Relaxed structures: I4/mmm Sr4P2O(001) on R-3c AlF3(10-14)

3 cells of Sr4P2O(001) on 2 of AlF3(10-14), with [010] along [1-210]; the film is strained by +0.0% and −3.7% in the plane and +1.1% along its normal. The learned potential PET-MAD placed the film on the substrate, for up to three pairs of terminations. DFT then relaxed up to 6 Å on each side of the interface, with the rest of the substrate held and the rest of the film rigid, and the same atoms of each slab alone.

The interface (32 Al, 96 F, 9 O, 18 P and 36 Sr atoms), relaxed in r2SCAN+rVV10:
191
Lattice="4.7951 0 0 0 13.851 0 0 0 56" pbc="T T F"
F 1.64 1.26 6.609
F 3.118 4.708 6.588
F 1.64 8.185 6.609
F 3.118 11.633 6.588
Al 2.352 1.037 8.078
Al 2.439 4.495 8.073
Al 2.352 7.962 8.078
Al 2.439 11.421 8.073
F 2.897 2.756 8.178
F 1.907 6.22 8.176
F 2.897 9.682 8.178
F 1.907 13.146 8.176
F 3.873 0.62 8.937
F 0.923 4.078 8.937
F 3.873 7.545 8.937
F 0.923 11.003 8.937
F 1.403 1.332 9.546
F 3.395 4.795 9.537
F 1.403 8.257 9.546
F 3.395 11.721 9.537
Al 4.773 0.869 10.504
F 4.292 2.608 10.525
Al 0.021 4.331 10.502
F 0.5 6.071 10.524
Al 4.773 7.795 10.504
F 4.292 9.534 10.525
Al 0.021 11.257 10.502
F 0.5 12.996 10.524
F 3.322 0.449 11.469
F 1.47 3.911 11.471
F 3.322 7.375 11.469
F 1.47 10.837 11.471
F 0.932 1.129 12.021
F 3.861 4.591 12.019
F 0.932 8.054 12.021
F 3.861 11.517 12.019
Al 2.398 0.713 12.998
F 2.882 2.445 12.998
Al 2.398 4.176 12.998
F 1.913 5.907 12.998
Al 2.398 7.639 12.998
F 2.882 9.37 12.998
Al 2.398 11.101 12.998
F 1.913 12.833 12.998
F 3.839 0.306 13.993
F 0.957 3.769 13.993
F 3.839 7.232 13.993
F 0.957 10.695 13.993
F 1.441 0.977 14.497
F 3.354 4.44 14.497
F 1.441 7.903 14.497
F 3.354 11.366 14.497
Al 0 0.571 15.492
F 4.311 2.302 15.492
Al 0 4.033 15.492
F 0.484 5.765 15.492
Al 0 7.496 15.492
F 4.311 9.227 15.492
Al 0 10.959 15.492
F 0.484 12.69 15.492
F 3.354 0.164 16.487
F 1.441 3.627 16.487
F 3.354 7.089 16.487
F 1.441 10.552 16.487
F 0.957 0.835 16.992
F 3.839 4.298 16.992
F 0.957 7.76 16.992
F 3.839 11.223 16.992
Al 2.398 0.428 17.987
F 2.882 2.159 17.987
Al 2.398 3.891 17.987
F 1.913 5.622 17.987
Al 2.398 7.354 17.987
F 2.882 9.085 17.987
Al 2.398 10.816 17.987
F 1.913 12.548 17.987
F 3.839 0.021 18.982
F 0.957 3.484 18.982
F 3.839 6.947 18.982
F 0.957 10.409 18.982
F 1.441 0.692 19.486
F 3.354 4.155 19.486
F 1.441 7.618 19.486
F 3.354 11.08 19.486
Al 0 0.285 20.481
F 4.311 2.017 20.481
Al 0 3.748 20.481
F 0.484 5.479 20.481
Al 0 7.211 20.481
F 4.311 8.942 20.481
Al 0 10.674 20.481
F 0.484 12.405 20.481
F 1.549 10.274 21.299
F 1.427 3.339 21.535
F 3.336 6.786 21.464
F 3.332 13.733 21.486
F 0.933 0.525 22.011
F 3.82 3.977 22.015
F 0.979 7.462 21.985
F 3.899 10.983 21.984
Al 2.415 10.499 22.818
F 2.925 8.8 22.912
F 1.883 12.205 22.929
Al 2.358 0.11 23.012
Al 2.405 7.047 23.03
F 2.839 1.83 23.078
Al 2.41 3.583 23.075
F 1.949 5.317 23.113
F 0.857 9.945 23.53
F 3.939 6.699 23.864
F 3.848 13.535 23.905
F 0.925 3.189 24.02
F 3.255 10.752 24.431
F 1.369 7.409 24.533
F 1.364 0.28 24.582
F 3.457 3.765 24.614
Al 0.057 10.147 25.007
F 4.001 8.685 25.343
F 0.422 11.86 25.251
Al 4.666 13.562 25.54
Al 4.664 6.966 25.595
F 4.343 1.523 25.722
Al 0.115 3.389 25.679
F 0.55 5.219 25.66
F 3.112 6.311 25.993
F 1.361 9.757 26.022
F 3.058 13.088 26.149
F 1.745 3.001 26.271
Sr 2.569 11.027 27.538
Sr 2.487 1.204 27.615
Sr 2.144 5.282 27.711
P 0.135 7.683 28.095
P 0.287 12.946 28.192
P 4.513 3.409 28.306
Sr 2.496 8.02 29.971
O 2.515 10.421 29.981
Sr 0.105 10.26 30.262
Sr 0.041 1.183 30.434
Sr 4.79 5.786 30.532
Sr 2.416 3.453 30.603
O 2.382 5.766 30.643
Sr 2.446 12.692 30.594
O 2.442 1.135 30.654
P 0.035 3.454 32.615
P 0.035 8.071 32.615
P 0.035 12.688 32.615
Sr 2.433 1.145 33.247
Sr 2.433 5.762 33.247
Sr 2.433 10.379 33.247
Sr 0.036 3.454 35.661
Sr 0.036 8.071 35.661
Sr 0.036 12.688 35.661
P 2.433 1.146 36.294
P 2.433 5.763 36.294
P 2.433 10.38 36.294
Sr 0.036 1.145 38.486
O 0.036 3.454 38.486
Sr 2.433 3.454 38.486
Sr 0.036 5.762 38.486
O 0.036 8.071 38.486
Sr 2.433 8.071 38.486
Sr 0.036 10.379 38.486
O 0.036 12.688 38.486
Sr 2.433 12.688 38.486
P 2.433 1.145 40.678
P 2.433 5.763 40.678
P 2.433 10.38 40.678
Sr 0.036 3.454 41.31
Sr 0.036 8.071 41.31
Sr 0.036 12.688 41.31
Sr 2.433 1.145 43.725
Sr 2.433 5.762 43.725
Sr 2.433 10.379 43.725
P 0.036 3.455 44.357
P 0.036 8.072 44.357
P 0.036 12.689 44.357
Sr 0.035 1.144 46.645
Sr 2.43 3.453 46.581
Sr 0.035 5.761 46.645
Sr 2.43 8.07 46.581
Sr 0.035 10.378 46.645
Sr 2.43 12.687 46.581
O 2.432 1.144 46.783
O 2.432 5.761 46.783
O 2.432 10.378 46.783
P 0.03 3.45 48.781
P 0.03 8.067 48.781
P 0.03 12.684 48.781
Sr 2.434 1.154 49.364
Sr 2.434 5.771 49.364
Sr 2.434 10.388 49.364

The strained slab of I4/mmm Sr4P2O(001) alone (9 O, 18 P and 36 Sr atoms), relaxed in r2SCAN+rVV10:
63
Lattice="4.7951 0 0 0 13.851 0 0 0 35.84" pbc="T T F"
Sr 2.441 1.126 7.08
Sr 2.441 5.734 7.081
Sr 2.441 10.355 7.08
P 0.042 3.428 7.641
P 0.042 8.044 7.642
P 0.042 12.661 7.641
O 2.441 1.12 9.615
O 2.441 5.735 9.619
O 2.44 10.353 9.617
Sr 0.043 1.118 9.759
Sr 2.439 3.428 9.848
Sr 0.043 5.737 9.761
Sr 2.439 8.044 9.839
Sr 0.043 10.353 9.763
Sr 2.44 12.662 9.838
P 0.043 3.427 12.049
P 0.043 8.044 12.049
P 0.043 12.661 12.049
Sr 2.441 1.119 12.681
Sr 2.441 5.736 12.681
Sr 2.441 10.353 12.681
Sr 0.043 3.427 15.095
Sr 0.043 8.044 15.095
Sr 0.043 12.661 15.095
P 2.441 1.119 15.728
P 2.441 5.737 15.728
P 2.441 10.354 15.728
Sr 0.043 1.119 17.92
O 0.044 3.427 17.92
Sr 2.441 3.428 17.92
Sr 0.043 5.736 17.92
O 0.044 8.044 17.92
Sr 2.441 8.045 17.92
Sr 0.043 10.353 17.92
O 0.044 12.661 17.92
Sr 2.441 12.662 17.92
P 2.441 1.119 20.112
P 2.441 5.736 20.112
P 2.441 10.353 20.112
Sr 0.044 3.427 20.744
Sr 0.044 8.044 20.744
Sr 0.044 12.661 20.744
Sr 2.441 1.119 23.159
Sr 2.441 5.736 23.159
Sr 2.441 10.353 23.159
P 0.043 3.428 23.791
P 0.043 8.045 23.791
P 0.043 12.662 23.791
Sr 2.437 3.426 26.015
Sr 2.437 8.043 26.015
Sr 2.437 12.661 26.015
Sr 0.042 1.117 26.079
Sr 0.042 5.734 26.079
Sr 0.042 10.351 26.079
O 2.439 1.117 26.217
O 2.439 5.734 26.217
O 2.439 10.351 26.217
P 0.037 3.424 28.215
P 0.037 8.04 28.215
P 0.037 12.658 28.215
Sr 2.442 1.128 28.798
Sr 2.442 5.745 28.798
Sr 2.442 10.362 28.798

The interface (32 Al, 96 F, 9 O, 18 P and 36 Sr atoms), relaxed in r2SCAN+rVV10:
191
Lattice="4.7951 0 0 0 13.851 0 0 0 60.48" pbc="T T F"
F 2.833 4.646 7.803
F 2.833 11.572 7.803
F 1.793 1.227 7.868
F 1.793 8.152 7.868
Al 2.382 1.037 9.389
Al 2.395 4.486 9.375
Al 2.382 7.962 9.389
Al 2.395 11.411 9.375
F 2.906 2.761 9.508
F 1.914 6.227 9.51
F 2.906 9.687 9.508
F 1.914 13.152 9.51
F 3.902 0.613 10.239
F 0.894 4.066 10.239
F 3.902 7.539 10.239
F 0.894 10.992 10.239
F 1.41 1.341 10.847
F 3.388 4.793 10.822
F 1.41 8.267 10.847
F 3.388 11.719 10.822
Al 4.784 0.866 11.809
F 4.294 2.601 11.84
Al 0.008 4.33 11.802
F 0.505 6.068 11.826
Al 4.784 7.792 11.809
F 4.294 9.527 11.84
Al 0.008 11.256 11.802
F 0.505 12.993 11.826
F 3.328 0.432 12.772
F 1.461 3.917 12.78
F 3.328 7.357 12.772
F 1.461 10.842 12.78
F 0.937 1.127 13.322
F 3.844 4.591 13.311
F 0.937 8.052 13.322
F 3.844 11.517 13.311
Al 2.398 0.713 14.3
F 2.882 2.445 14.3
Al 2.398 4.176 14.3
F 1.913 5.907 14.3
Al 2.398 7.639 14.3
F 2.882 9.37 14.3
Al 2.398 11.101 14.3
F 1.913 12.833 14.3
F 3.839 0.306 15.295
F 0.957 3.769 15.295
F 3.839 7.232 15.295
F 0.957 10.695 15.295
F 1.441 0.977 15.799
F 3.354 4.44 15.799
F 1.441 7.903 15.799
F 3.354 11.366 15.799
Al 0 0.571 16.795
F 4.311 2.302 16.795
Al 0 4.033 16.795
F 0.484 5.765 16.795
Al 0 7.496 16.795
F 4.311 9.227 16.795
Al 0 10.959 16.795
F 0.484 12.69 16.795
F 3.354 0.164 17.79
F 1.441 3.627 17.79
F 3.354 7.089 17.79
F 1.441 10.552 17.79
F 0.957 0.835 18.294
F 3.839 4.298 18.294
F 0.957 7.76 18.294
F 3.839 11.223 18.294
Al 2.398 0.428 19.289
F 2.882 2.159 19.289
Al 2.398 3.891 19.289
F 1.913 5.622 19.289
Al 2.398 7.354 19.289
F 2.882 9.085 19.289
Al 2.398 10.816 19.289
F 1.913 12.548 19.289
F 3.839 0.021 20.284
F 0.957 3.484 20.284
F 3.839 6.947 20.284
F 0.957 10.409 20.284
F 1.441 0.692 20.788
F 3.354 4.155 20.788
F 1.441 7.618 20.788
F 3.354 11.08 20.788
Al 0 0.285 21.783
F 4.311 2.017 21.783
Al 0 3.748 21.783
F 0.484 5.479 21.783
Al 0 7.211 21.783
F 4.311 8.942 21.783
Al 0 10.674 21.783
F 0.484 12.405 21.783
F 1.445 3.324 22.773
F 3.351 6.801 22.772
F 1.443 10.266 22.787
F 3.354 13.722 22.779
F 0.95 0.541 23.308
F 3.855 4.011 23.3
F 0.944 7.481 23.304
F 3.852 10.939 23.309
F 1.9 5.335 24.24
Al 2.409 0.142 24.284
F 2.909 1.871 24.269
Al 2.396 3.604 24.274
Al 2.401 7.063 24.278
F 2.909 8.793 24.267
Al 2.4 10.521 24.289
F 1.915 12.256 24.282
F 0.994 3.131 25.291
F 3.817 6.597 25.282
F 0.979 10.069 25.297
F 3.826 13.565 25.309
F 1.527 0.398 25.846
F 3.302 3.899 25.811
F 1.517 7.349 25.835
F 3.284 10.766 25.86
F 0.622 5.165 26.549
F 0.462 12.095 26.646
F 4.37 1.74 26.675
Al 4.758 3.494 26.721
Al 0.042 6.877 26.714
F 4.33 8.604 26.672
Al 4.767 10.361 26.736
Al 0.056 13.849 26.736
F 4.281 6.574 28.248
F 0.337 10.24 28.349
F 4.634 3.638 28.368
F 4.612 13.799 28.375
Sr 4.58 5.144 30.489
Sr 4.677 0.511 30.816
Sr 4.726 9.797 30.805
P 2.281 2.873 31.348
P 2.255 7.406 31.326
P 2.308 12.071 31.394
O 4.688 0.535 33.446
O 4.694 9.751 33.423
Sr 4.685 2.867 33.498
Sr 4.679 7.42 33.485
Sr 2.295 9.735 33.541
Sr 2.29 0.549 33.551
Sr 2.275 5.143 33.561
Sr 4.692 12.068 33.573
O 4.672 5.145 33.841
P 2.287 2.835 35.734
P 2.287 7.452 35.734
P 2.287 12.069 35.734
Sr 4.685 0.526 36.366
Sr 4.685 5.143 36.366
Sr 4.685 9.76 36.366
Sr 2.287 2.834 38.78
Sr 2.287 7.451 38.78
Sr 2.287 12.068 38.78
P 4.684 0.527 39.413
P 4.684 5.144 39.413
P 4.684 9.761 39.413
Sr 2.287 0.526 41.605
O 2.287 2.834 41.605
Sr 4.685 2.835 41.605
Sr 2.287 5.143 41.605
O 2.287 7.451 41.605
Sr 4.685 7.452 41.605
Sr 2.287 9.76 41.605
O 2.287 12.068 41.605
Sr 4.685 12.069 41.605
P 4.684 0.526 43.797
P 4.684 5.143 43.797
P 4.684 9.76 43.797
Sr 2.287 2.834 44.429
Sr 2.287 7.451 44.429
Sr 2.287 12.068 44.429
Sr 4.684 0.526 46.843
Sr 4.684 5.143 46.843
Sr 4.684 9.76 46.843
P 2.287 2.835 47.476
P 2.287 7.452 47.476
P 2.287 12.069 47.476
Sr 4.681 2.834 49.7
Sr 4.681 7.451 49.7
Sr 4.681 12.068 49.7
Sr 2.286 0.524 49.763
Sr 2.286 5.141 49.763
Sr 2.286 9.758 49.763
O 4.683 0.525 49.902
O 4.683 5.142 49.902
O 4.683 9.759 49.902
P 2.281 2.831 51.9
P 2.281 7.448 51.9
P 2.281 12.065 51.9
Sr 4.685 0.535 52.483
Sr 4.685 5.152 52.483
Sr 4.685 9.769 52.483

The interface (32 Al, 96 F, 9 O, 18 P and 36 Sr atoms), relaxed in r2SCAN+rVV10:
191
Lattice="4.7951 0 0 0 13.851 0 0 0 60.48" pbc="T T F"
F 2.071 1.108 7.899
F 2.071 8.033 7.899
F 3.202 4.782 8.136
F 3.202 11.707 8.136
Al 2.38 1 9.509
Al 2.38 7.926 9.509
F 2.834 2.754 9.629
Al 2.411 4.502 9.566
F 1.82 6.205 9.649
F 2.834 9.68 9.629
Al 2.411 11.428 9.566
F 1.82 13.13 9.649
F 3.875 0.606 10.404
F 0.88 4.073 10.403
F 3.875 7.532 10.404
F 0.88 10.998 10.403
F 1.381 1.327 10.956
F 3.361 4.785 11.035
F 1.381 8.252 10.956
F 3.361 11.711 11.035
Al 4.777 0.862 11.969
F 4.283 2.594 11.987
Al 0.012 4.321 11.979
F 0.49 6.06 12.001
Al 4.777 7.787 11.969
F 4.283 9.52 11.987
Al 0.012 11.247 11.979
F 0.49 12.986 12.001
F 3.314 0.455 12.936
F 1.481 3.909 12.938
F 3.314 7.38 12.936
F 1.481 10.834 12.938
F 0.957 1.135 13.466
F 3.853 4.587 13.492
F 0.957 8.061 13.466
F 3.853 11.512 13.492
Al 2.398 0.713 14.472
F 2.882 2.445 14.472
Al 2.398 4.176 14.472
F 1.913 5.907 14.472
Al 2.398 7.639 14.472
F 2.882 9.37 14.472
Al 2.398 11.101 14.472
F 1.913 12.833 14.472
F 3.839 0.306 15.467
F 0.957 3.769 15.467
F 3.839 7.232 15.467
F 0.957 10.695 15.467
F 1.441 0.977 15.971
F 3.354 4.44 15.971
F 1.441 7.903 15.971
F 3.354 11.366 15.971
Al 0 0.571 16.967
F 4.311 2.302 16.967
Al 0 4.033 16.967
F 0.484 5.765 16.967
Al 0 7.496 16.967
F 4.311 9.227 16.967
Al 0 10.959 16.967
F 0.484 12.69 16.967
F 3.354 0.164 17.962
F 1.441 3.627 17.962
F 3.354 7.089 17.962
F 1.441 10.552 17.962
F 0.957 0.835 18.466
F 3.839 4.298 18.466
F 0.957 7.76 18.466
F 3.839 11.223 18.466
Al 2.398 0.428 19.461
F 2.882 2.159 19.461
Al 2.398 3.891 19.461
F 1.913 5.622 19.461
Al 2.398 7.354 19.461
F 2.882 9.085 19.461
Al 2.398 10.816 19.461
F 1.913 12.548 19.461
F 3.839 0.021 20.456
F 0.957 3.484 20.456
F 3.839 6.947 20.456
F 0.957 10.409 20.456
F 1.441 0.692 20.96
F 3.354 4.155 20.96
F 1.441 7.618 20.96
F 3.354 11.08 20.96
Al 0 0.285 21.955
F 4.311 2.017 21.955
Al 0 3.748 21.955
F 0.484 5.479 21.955
Al 0 7.211 21.955
F 4.311 8.942 21.955
Al 0 10.674 21.955
F 0.484 12.405 21.955
F 1.492 10.269 22.868
F 1.405 3.378 23.038
F 3.388 6.774 22.956
F 3.504 13.787 23.216
F 1.099 0.583 23.345
F 0.99 7.499 23.39
F 3.789 3.988 23.484
F 3.876 10.98 23.454
Al 2.425 7.106 24.389
F 2.929 8.835 24.365
Al 2.41 10.563 24.369
F 1.932 5.392 24.511
F 1.915 12.265 24.459
Al 2.287 0.179 24.639
Al 2.363 3.629 24.569
F 2.797 1.902 24.675
F 0.894 10.107 25.233
F 0.868 3.379 25.56
F 3.753 6.749 25.553
F 0.882 0.378 25.725
F 1.378 7.513 25.737
F 3.298 10.778 25.929
F 3.328 3.907 26.099
F 3.354 13.686 26.08
Al 0.038 10.372 26.731
Al 0.126 7.139 26.865
F 4.157 8.726 26.959
F 0.228 12.077 27.098
Al 4.774 3.584 27.157
F 0.128 5.414 27.207
Al 4.735 0.046 27.361
F 4.268 1.87 27.387
F 1.4 10.01 27.681
F 1.515 3.413 27.912
F 1.534 0.33 27.985
F 1.288 7.391 28.071
Sr 2.007 1.88 29.672
Sr 1.891 10.957 29.77
Sr 1.945 6.194 29.902
P 4.173 13.364 30.026
P 4.248 4.056 30.269
P 4.137 8.717 30.433
O 1.825 11.026 32.447
Sr 1.817 13.323 32.382
Sr 4.252 1.768 32.457
O 1.846 6.362 32.508
Sr 4.24 6.425 32.509
Sr 1.801 8.695 32.489
Sr 4.221 10.976 32.5
O 1.861 1.76 32.578
Sr 1.827 4.059 32.598
P 4.232 4.078 34.665
P 4.232 8.695 34.665
P 4.232 13.312 34.665
Sr 1.835 1.769 35.297
Sr 1.835 6.386 35.297
Sr 1.835 11.003 35.297
Sr 4.232 4.077 37.711
Sr 4.232 8.694 37.711
Sr 4.232 13.311 37.711
P 1.835 1.77 38.344
P 1.835 6.387 38.344
P 1.835 11.004 38.344
Sr 4.232 1.769 40.536
Sr 1.835 4.078 40.536
O 4.232 4.077 40.536
Sr 4.232 6.386 40.536
Sr 1.835 8.695 40.536
O 4.232 8.694 40.536
Sr 4.232 11.003 40.536
Sr 1.835 13.312 40.536
O 4.232 13.311 40.536
P 1.834 1.769 42.728
P 1.834 6.386 42.728
P 1.834 11.003 42.728
Sr 4.232 4.077 43.36
Sr 4.232 8.694 43.36
Sr 4.232 13.311 43.36
Sr 1.835 1.769 45.774
Sr 1.835 6.386 45.774
Sr 1.835 11.003 45.774
P 4.232 4.078 46.407
P 4.232 8.695 46.407
P 4.232 13.312 46.407
Sr 1.831 4.077 48.631
Sr 1.831 8.694 48.631
Sr 1.831 13.311 48.631
Sr 4.231 1.767 48.694
Sr 4.231 6.384 48.694
Sr 4.231 11.001 48.694
O 1.833 1.768 48.833
O 1.833 6.385 48.833
O 1.833 11.002 48.833
P 4.226 4.074 50.831
P 4.226 8.691 50.831
P 4.226 13.308 50.831
Sr 1.835 1.778 51.414
Sr 1.835 6.395 51.414
Sr 1.835 11.012 51.414
